Relaxed point defects in BeSe (R3m)

Each is one defect in a periodic cell, named by the atoms that it adds and removes. Nearby atoms may have rearranged, and its site needn't be the most stable one. Unless it was free, the lattice is the bulk crystal's, which may come from another functional.

Li in place of one Be atom (Be34LiSe35, charge -1), loosely relaxed in r2SCAN:
70
Lattice="7.2828 6.307 0 9.1034 -3.1535 0 0 2.1023 -14.9883" pbc="T T T"
Li 0.007 2.103 -14.984
Se 3.641 2.089 -12.752
Se 9.105 5.258 -12.751
Se 7.292 2.094 -12.742
Se 10.92 2.096 -12.749
Se 5.458 5.256 -12.743
Se 12.744 5.251 -12.75
Se 9.105 -1.061 -12.613
Be 9.108 1.031 -11.966
Be 1.81 1.061 -11.963
Be 5.462 1.054 -11.999
Be 3.641 4.202 -12.002
Be 7.284 4.205 -12.004
Be 10.923 4.207 -11.997
Be 14.576 4.217 -11.968
Se 1.824 1.046 -9.713
Se 5.467 1.054 -9.738
Se 9.101 1.064 -9.715
Se 3.641 4.196 -9.739
Se 7.278 4.216 -9.741
Se 10.922 4.207 -9.735
Se 14.558 4.202 -9.715
Be 9.102 -1.054 -8.965
Be 3.642 2.087 -8.977
Be 7.282 2.109 -8.982
Be 10.926 2.097 -8.986
Be 5.455 5.251 -8.975
Be 9.103 5.25 -8.972
Be 12.745 5.251 -8.98
Se 10.927 2.105 -6.75
Se 9.103 -1.049 -6.715
Se 3.651 2.099 -6.736
Se 7.269 2.108 -6.742
Se 5.458 5.245 -6.733
Se 9.105 5.235 -6.73
Se 12.746 5.26 -6.741
Be 1.827 1.047 -5.98
Be 5.463 1.055 -5.963
Be 9.098 1.075 -5.988
Be 12.735 1.05 -5.98
Be 7.278 4.207 -5.959
Be 10.939 4.205 -5.976
Be 14.561 4.206 -5.97
Se 12.724 1.043 -3.76
Se 1.816 1.053 -3.751
Se 9.099 1.067 -3.766
Se 10.941 4.202 -3.757
Se 5.458 1.059 -3.729
Se 7.281 4.222 -3.732
Se 14.572 4.211 -3.741
Be 5.473 -1.057 -2.986
Be 9.106 -1.027 -2.973
Be 3.626 2.093 -2.981
Be 7.283 2.115 -2.991
Be 10.918 2.099 -2.986
Be 14.534 2.089 -2.977
Be 9.131 5.242 -2.972
Se 5.505 -1.055 -0.764
Se 9.099 -0.926 -0.798
Se 3.628 2.069 -0.757
Se 7.248 2.137 -0.769
Se 10.919 2.102 -0.76
Se 14.467 2.053 -0.804
Se 9.212 5.191 -0.799
Be 3.662 -0.051 -0.035
Be 7.304 0.033 -0.027
Be 10.916 0.002 -0.034
Be 12.744 3.13 -0.034
Be 5.418 3.167 -0.027
Be 9.107 3.15 -0.034
